Relaxed point defects in Mo35TaN19 (Cm)

Each is one defect in a periodic cell, named by the atoms that it adds and removes. Nearby atoms may have rearranged, and its site needn't be the most stable one. Unless it was free, the lattice is the bulk crystal's, which may come from another functional.

One N vacancy (Mo70N37Ta2), relaxed in r2SCAN:
109
Lattice="-2.9761 -9.0115 0.0019 -11.9045 0 0.0075 -5.953 0 -12.1708" pbc="T T T"
Mo -14.889 -7.497 -12.152
Mo -11.867 -7.42 -12.158
Mo -17.852 -4.545 -12.162
Mo -8.891 -1.589 -12.158
Mo -11.914 -1.515 -12.156
Mo -8.934 -7.512 -12.141
Mo -17.836 -7.446 -12.139
Mo -14.858 -1.568 -12.142
Mo -17.862 -1.498 -12.133
Mo -13.501 -5.999 -10.33
Mo -7.542 -6.003 -10.327
Mo -16.475 -3.005 -10.321
Mo -10.52 -3.015 -10.333
Mo -13.511 0.001 -10.337
Mo -10.262 -0.002 -10.328
Mo -7.537 -0.001 -10.34
N -14.853 -7.627 -10.05
Mo -16.197 -6.013 -10.114
Mo -10.258 -6.021 -10.136
Mo -13.221 -3.003 -10.135
Mo -7.285 -2.993 -10.121
N -11.878 -1.389 -10.055
Mo -16.203 -0.001 -10.112
N -8.879 -7.63 -10.012
N -17.816 -7.384 -10.001
N -11.868 -7.388 -10.039
N -17.819 -4.623 -10.011
N -11.866 -4.633 -10.024
N -14.846 -4.383 -10.013
N -8.891 -4.387 -10.025
N -14.836 -1.632 -10.005
N -8.893 -1.624 -10.038
N -5.907 -1.381 -10.011
N -10.379 -0.001 -8.2
N -13.39 -5.984 -8.099
N -7.435 -6.007 -8.1
N -16.364 -3.005 -8.094
N -10.414 -3.027 -8.102
N -13.413 -0.001 -8.105
N -7.424 0 -8.1
Mo -17.839 -7.494 -7.853
Mo -14.902 -7.488 -7.881
Mo -8.924 -7.522 -7.859
Mo -11.833 -7.432 -7.863
Mo -14.873 -4.503 -7.851
Mo -11.891 -4.518 -7.862
Mo -8.907 -4.481 -7.863
Mo -5.939 -4.519 -7.854
Mo -8.855 -1.582 -7.865
Mo -14.861 -1.52 -7.854
Mo -11.925 -1.523 -7.881
Mo -5.945 -1.486 -7.861
Mo -16.357 -5.999 -6.128
Mo -10.402 -5.995 -6.117
Mo -13.379 -3.014 -6.122
Mo -7.424 -3.015 -6.125
Mo -10.386 -0.002 -6.075
Mo -4.446 0 -6.116
Mo -13.387 -6.015 -6.019
Mo -7.438 -6.01 -6.028
Mo -10.415 -3 -6.021
Mo -4.459 -2.999 -6.029
Mo -13.376 0 -6.023
Mo -7.44 -0.001 -6.017
Mo -14.869 -7.526 -4.293
Mo -11.894 -7.504 -4.271
Mo -8.921 -7.515 -4.302
Mo -5.939 -7.498 -4.289
Mo -14.879 -4.489 -4.285
Mo -11.9 -4.524 -4.281
Mo -8.922 -4.488 -4.281
Mo -5.949 -4.523 -4.29
Mo -11.893 -1.489 -4.291
Mo -8.921 -1.506 -4.273
Mo -5.944 -1.496 -4.304
Mo -2.96 -1.513 -4.291
N -4.447 -6.007 -4.06
N -7.425 -3.003 -4.051
N -10.401 -6.008 -4.043
N -13.375 -3.005 -4.047
N -10.402 0 -3.989
N -4.45 0 -4.039
N -8.949 -7.603 -2.156
N -5.973 -1.409 -2.158
N -14.907 -7.596 -2.142
N -11.92 -7.418 -2.127
N -5.967 -7.413 -2.147
N -11.922 -4.614 -2.13
N -5.972 -4.612 -2.141
N -8.949 -4.402 -2.132
N -2.994 -4.396 -2.142
N -8.944 -1.593 -2.13
N -2.99 -1.597 -2.147
N -11.932 -1.414 -2.141
Mo -10.502 -9.01 -2.015
Mo -4.556 -9.009 -2.031
Mo -13.526 -6.005 -2.033
Mo -7.575 -6.011 -2.038
Mo -10.549 -3.004 -2.031
Mo -4.6 -3.004 -2.046
Mo -10.312 -6.027 -1.824
Mo -4.347 -6.018 -1.834
Mo -13.275 -2.993 -1.822
Mo -7.333 -2.988 -1.831
Ta -10.366 0 -1.794
Ta -4.401 0.001 -1.799
Mo -8.926 -4.462 0.004
Mo -5.952 -4.536 -0.004
Mo -2.972 -4.48 -0.002
